Relaxed structures from a DFT study of CH3CH2CH2CH2 adsorbed on N/Ti-terminated TiN(100)

They can include metastable forms and reference structures, such as a clean host or a free molecule. Learned potentials proposed many of the starting structures, and made any amorphous part.

A slab (C4H9N48Ti48), relaxed in rev-vdW-DF2 with the first 48 atoms held:
109
Lattice="10.7848 0 0 -4.148 9.9552 0 0 0 25" pbc="T T F"
N 0.01 0 6
Ti 2.084 0.415 6
N 4.158 0.83 6
Ti 6.232 1.244 6
N 8.306 1.659 6
Ti -0.405 2.074 6
N 1.669 2.489 6
Ti 3.743 2.904 6
N 5.817 3.318 6
Ti 7.891 3.733 6
N -0.82 4.148 6
Ti 1.254 4.563 6
N 3.328 4.978 6
Ti 5.402 5.392 6
N 7.476 5.807 6
Ti -1.234 6.222 6
N 0.84 6.637 6
Ti 2.914 7.052 6
N 4.988 7.466 6
Ti 7.062 7.881 6
N -1.649 8.296 6
Ti 0.425 8.711 6
N 2.499 9.126 6
Ti 4.573 9.54 6
Ti 0.01 0 8.115
N 2.084 0.415 8.115
Ti 4.158 0.83 8.115
N 6.232 1.244 8.115
Ti 8.306 1.659 8.115
N -0.405 2.074 8.115
Ti 1.669 2.489 8.115
N 3.743 2.904 8.115
Ti 5.817 3.318 8.115
N 7.891 3.733 8.115
Ti -0.82 4.148 8.115
N 1.254 4.563 8.115
Ti 3.328 4.978 8.115
N 5.402 5.392 8.115
Ti 7.476 5.807 8.115
N -1.234 6.222 8.115
Ti 0.84 6.637 8.115
N 2.914 7.052 8.115
Ti 4.988 7.466 8.115
N 7.062 7.881 8.115
Ti -1.649 8.296 8.115
N 0.425 8.711 8.115
Ti 2.499 9.126 8.115
N 4.573 9.54 8.115
Ti 2.087 0.379 10.225
N 4.158 0.83 10.247
Ti 6.238 1.249 10.223
N 8.307 1.658 10.241
Ti -0.407 2.065 10.223
N 1.67 2.483 10.245
Ti 3.745 2.911 10.223
N 5.818 3.319 10.244
Ti 7.891 3.728 10.226
N -0.82 4.153 10.242
Ti 1.255 4.574 10.224
N 3.327 4.979 10.242
Ti 5.398 5.388 10.224
N 7.477 5.808 10.246
Ti -1.236 6.258 10.225
N 0.836 6.639 10.242
Ti 2.903 7.044 10.223
N 4.993 7.467 10.245
Ti 7.097 7.892 10.225
N -1.649 8.296 10.248
Ti 0.39 8.697 10.227
N 2.493 9.124 10.245
Ti 4.581 9.546 10.222
N -4.135 9.953 10.245
Ti 4.159 0.83 12.24
Ti 8.307 1.657 12.238
Ti 1.669 2.493 12.232
Ti 5.817 3.32 12.239
Ti -0.818 4.138 12.235
Ti 3.326 4.98 12.238
Ti 7.48 5.809 12.243
Ti 0.833 6.637 12.246
Ti 4.983 7.463 12.232
Ti 2.504 9.126 12.232
Ti -4.137 9.953 12.241
N -1.235 6.212 12.34
N 2.085 0.427 12.373
N 6.232 1.243 12.387
N -0.402 2.073 12.385
N 3.743 2.903 12.387
N 7.892 3.733 12.386
N 1.252 4.561 12.382
N 5.402 5.394 12.387
N 2.914 7.054 12.385
N 7.049 7.876 12.364
N 0.435 8.716 12.37
N 4.573 9.537 12.386
Ti -1.644 8.305 12.484
H 0.141 6.431 14.58
C -1.753 8.269 14.685
H -1.105 4.222 14.816
H -2.506 6.219 14.76
H -2.655 8.858 14.932
H -0.895 8.832 15.103
C -1.83 6.89 15.341
C -0.47 6.202 15.478
H 0.441 4.221 15.713
C -0.552 4.691 15.654
H 0.083 6.654 16.319
H -2.29 6.931 16.349
H -1.11 4.424 16.566

A slab (C4H9N48Ti48), relaxed in rev-vdW-DF2 with the first 48 atoms held:
109
Lattice="10.7848 0 0 -4.148 9.9552 0 0 0 25" pbc="T T F"
N 0.01 0 6
Ti 2.084 0.415 6
N 4.158 0.83 6
Ti 6.232 1.244 6
N 8.306 1.659 6
Ti -0.405 2.074 6
N 1.669 2.489 6
Ti 3.743 2.904 6
N 5.817 3.318 6
Ti 7.891 3.733 6
N -0.82 4.148 6
Ti 1.254 4.563 6
N 3.328 4.978 6
Ti 5.402 5.392 6
N 7.476 5.807 6
Ti -1.234 6.222 6
N 0.84 6.637 6
Ti 2.914 7.052 6
N 4.988 7.466 6
Ti 7.062 7.881 6
N -1.649 8.296 6
Ti 0.425 8.711 6
N 2.499 9.126 6
Ti 4.573 9.54 6
Ti 0.01 0 8.115
N 2.084 0.415 8.115
Ti 4.158 0.83 8.115
N 6.232 1.244 8.115
Ti 8.306 1.659 8.115
N -0.405 2.074 8.115
Ti 1.669 2.489 8.115
N 3.743 2.904 8.115
Ti 5.817 3.318 8.115
N 7.891 3.733 8.115
Ti -0.82 4.148 8.115
N 1.254 4.563 8.115
Ti 3.328 4.978 8.115
N 5.402 5.392 8.115
Ti 7.476 5.807 8.115
N -1.234 6.222 8.115
Ti 0.84 6.637 8.115
N 2.914 7.052 8.115
Ti 4.988 7.466 8.115
N 7.062 7.881 8.115
Ti -1.649 8.296 8.115
N 0.425 8.711 8.115
Ti 2.499 9.126 8.115
N 4.573 9.54 8.115
Ti 2.086 0.379 10.225
N 4.158 0.83 10.247
Ti 6.238 1.249 10.223
N 8.307 1.658 10.241
Ti -0.407 2.065 10.223
N 1.67 2.483 10.245
Ti 3.745 2.911 10.223
N 5.818 3.319 10.244
Ti 7.891 3.728 10.227
N -0.82 4.153 10.242
Ti 1.255 4.574 10.224
N 3.327 4.979 10.242
Ti 5.398 5.388 10.224
N 7.477 5.808 10.246
Ti -1.236 6.258 10.225
N 0.836 6.639 10.242
Ti 2.903 7.044 10.222
N 4.993 7.467 10.245
Ti 7.097 7.892 10.225
N -1.649 8.296 10.248
Ti 0.39 8.697 10.226
N 2.494 9.124 10.245
Ti 4.581 9.546 10.222
N -4.135 9.953 10.245
Ti 4.159 0.829 12.24
Ti 8.307 1.657 12.238
Ti 1.67 2.493 12.232
Ti 5.817 3.32 12.239
Ti -0.818 4.138 12.235
Ti 3.326 4.98 12.238
Ti 7.48 5.809 12.243
Ti 0.833 6.637 12.246
Ti 4.984 7.463 12.232
Ti 2.504 9.126 12.232
Ti -4.137 9.953 12.241
N -1.235 6.212 12.34
N 2.085 0.427 12.373
N 6.232 1.243 12.387
N -0.402 2.073 12.384
N 3.743 2.903 12.387
N 7.892 3.733 12.386
N 1.252 4.561 12.382
N 5.402 5.394 12.386
N 2.915 7.054 12.385
N 7.049 7.876 12.363
N 0.435 8.716 12.371
N 4.573 9.537 12.385
Ti -1.644 8.305 12.483
H 0.123 6.421 14.585
C -1.758 8.267 14.685
H -1.142 4.218 14.808
H -2.526 6.222 14.751
H -2.658 8.863 14.93
H -0.897 8.822 15.107
C -1.848 6.887 15.337
C -0.493 6.191 15.479
C -0.585 4.679 15.648
H 0.404 4.202 15.703
H 0.057 6.636 16.326
H -2.313 6.93 16.344
H -1.144 4.412 16.559

A slab (C4H9N48Ti48), relaxed in rev-vdW-DF2 with the first 48 atoms held:
109
Lattice="10.7848 0 0 -4.148 9.9552 0 0 0 25" pbc="T T F"
N 0.01 0 6
Ti 2.084 0.415 6
N 4.158 0.83 6
Ti 6.232 1.244 6
N 8.306 1.659 6
Ti -0.405 2.074 6
N 1.669 2.489 6
Ti 3.743 2.904 6
N 5.817 3.318 6
Ti 7.891 3.733 6
N -0.82 4.148 6
Ti 1.254 4.563 6
N 3.328 4.978 6
Ti 5.402 5.392 6
N 7.476 5.807 6
Ti -1.234 6.222 6
N 0.84 6.637 6
Ti 2.914 7.052 6
N 4.988 7.466 6
Ti 7.062 7.881 6
N -1.649 8.296 6
Ti 0.425 8.711 6
N 2.499 9.126 6
Ti 4.573 9.54 6
Ti 0.01 0 8.115
N 2.084 0.415 8.115
Ti 4.158 0.83 8.115
N 6.232 1.244 8.115
Ti 8.306 1.659 8.115
N -0.405 2.074 8.115
Ti 1.669 2.489 8.115
N 3.743 2.904 8.115
Ti 5.817 3.318 8.115
N 7.891 3.733 8.115
Ti -0.82 4.148 8.115
N 1.254 4.563 8.115
Ti 3.328 4.978 8.115
N 5.402 5.392 8.115
Ti 7.476 5.807 8.115
N -1.234 6.222 8.115
Ti 0.84 6.637 8.115
N 2.914 7.052 8.115
Ti 4.988 7.466 8.115
N 7.062 7.881 8.115
Ti -1.649 8.296 8.115
N 0.425 8.711 8.115
Ti 2.499 9.126 8.115
N 4.573 9.54 8.115
N 0.01 0 10.243
Ti 2.081 0.407 10.225
N 4.157 0.835 10.244
Ti 6.234 1.26 10.224
N 8.304 1.66 10.242
Ti -0.412 2.069 10.223
N 1.67 2.489 10.245
Ti 3.745 2.942 10.226
N 5.814 3.321 10.237
Ti 7.878 3.725 10.223
N -0.815 4.149 10.245
Ti 1.291 4.576 10.224
Ti 5.367 5.376 10.229
N 7.471 5.806 10.245
Ti -1.225 6.229 10.222
N 0.843 6.634 10.245
Ti 2.916 7.013 10.225
N 4.987 7.465 10.248
Ti 7.067 7.887 10.223
N -1.648 8.295 10.241
Ti 0.422 8.7 10.222
N 2.499 9.121 10.246
Ti 4.575 9.548 10.223
N 3.329 4.977 10.25
Ti 0.01 -0.001 12.239
Ti 4.157 0.825 12.233
Ti 8.305 1.661 12.238
Ti 1.666 2.49 12.236
Ti -0.825 4.147 12.231
Ti 7.481 5.81 12.231
Ti 0.844 6.634 12.241
Ti 4.984 7.465 12.24
Ti -1.647 8.295 12.238
Ti 2.498 9.133 12.232
Ti 5.816 3.319 12.25
N 2.085 0.416 12.388
N 6.23 1.241 12.383
N -0.405 2.076 12.386
N 3.741 2.89 12.356
N 7.894 3.737 12.381
N 1.242 4.558 12.367
N 5.411 5.399 12.37
N -1.234 6.22 12.384
N 2.915 7.064 12.366
N 7.061 7.88 12.387
N 0.428 8.711 12.386
N 4.571 9.539 12.387
Ti 3.337 4.965 12.496
H 5.816 3.496 14.448
C 3.257 4.918 14.696
H 2.713 5.851 14.944
H 3.741 2.146 15.01
H 2.564 4.099 14.97
H 5.186 5.698 15.316
C 5.339 3.559 15.454
C 4.519 4.848 15.558
H 5.218 1.391 15.669
C 4.564 2.275 15.73
H 6.203 3.623 16.138
H 4.263 4.97 16.632
H 4.121 2.299 16.738

A slab (C4H9N48Ti48), relaxed in rev-vdW-DF2 with the first 48 atoms held:
109
Lattice="10.7848 0 0 -4.148 9.9552 0 0 0 25" pbc="T T F"
N 0.01 0 6
Ti 2.084 0.415 6
N 4.158 0.83 6
Ti 6.232 1.244 6
N 8.306 1.659 6
Ti -0.405 2.074 6
N 1.669 2.489 6
Ti 3.743 2.904 6
N 5.817 3.318 6
Ti 7.891 3.733 6
N -0.82 4.148 6
Ti 1.254 4.563 6
N 3.328 4.978 6
Ti 5.402 5.392 6
N 7.476 5.807 6
Ti -1.234 6.222 6
N 0.84 6.637 6
Ti 2.914 7.052 6
N 4.988 7.466 6
Ti 7.062 7.881 6
N -1.649 8.296 6
Ti 0.425 8.711 6
N 2.499 9.126 6
Ti 4.573 9.54 6
Ti 0.01 0 8.115
N 2.084 0.415 8.115
Ti 4.158 0.83 8.115
N 6.232 1.244 8.115
Ti 8.306 1.659 8.115
N -0.405 2.074 8.115
Ti 1.669 2.489 8.115
N 3.743 2.904 8.115
Ti 5.817 3.318 8.115
N 7.891 3.733 8.115
Ti -0.82 4.148 8.115
N 1.254 4.563 8.115
Ti 3.328 4.978 8.115
N 5.402 5.392 8.115
Ti 7.476 5.807 8.115
N -1.234 6.222 8.115
Ti 0.84 6.637 8.115
N 2.914 7.052 8.115
Ti 4.988 7.466 8.115
N 7.062 7.881 8.115
Ti -1.649 8.296 8.115
N 0.425 8.711 8.115
Ti 2.499 9.126 8.115
N 4.573 9.54 8.115
N 0.009 0.001 10.241
Ti 2.08 0.413 10.226
N 4.158 0.83 10.245
Ti 6.228 1.28 10.226
N 8.303 1.661 10.245
Ti -0.411 2.068 10.223
N 1.675 2.491 10.242
Ti 3.777 2.915 10.225
N 5.818 3.319 10.248
Ti 7.857 3.721 10.225
N -0.825 4.146 10.245
Ti 1.264 4.567 10.225
N 3.331 4.976 10.244
Ti 5.404 5.355 10.225
N 7.476 5.807 10.246
Ti -1.229 6.226 10.224
N 0.841 6.636 10.242
Ti 2.91 7.041 10.223
N 4.988 7.461 10.245
Ti 7.064 7.888 10.224
N -1.649 8.296 10.245
Ti 0.422 8.706 10.225
N 2.498 9.131 10.245
Ti 4.575 9.55 10.221
Ti 0.009 0 12.237
Ti 4.158 0.836 12.244
Ti 8.306 1.659 12.242
Ti 1.661 2.486 12.235
Ti -0.816 4.15 12.232
Ti 3.331 4.974 12.245
Ti 7.474 5.807 12.239
Ti 0.842 6.636 12.239
Ti 4.987 7.471 12.232
Ti -1.648 8.296 12.239
Ti 2.498 9.121 12.232
N 3.734 2.901 12.34
N 2.084 0.416 12.384
N 6.234 1.233 12.371
N -0.406 2.075 12.384
N 7.902 3.735 12.373
N 1.254 4.561 12.385
N 5.4 5.406 12.364
N -1.235 6.221 12.387
N 2.915 7.053 12.385
N 7.06 7.88 12.388
N 0.426 8.711 12.387
N 4.571 9.539 12.385
Ti 5.825 3.314 12.483
H 3.938 1.549 14.59
C 5.788 3.43 14.686
H 1.736 2.809 14.822
H 3.743 4.197 14.753
H 6.385 4.328 14.931
H 6.343 2.568 15.107
C 4.409 3.52 15.34
C 3.713 2.166 15.485
H 1.726 1.269 15.725
C 2.202 2.258 15.662
H 4.162 1.615 16.329
H 4.452 3.987 16.345
H 1.941 2.823 16.571
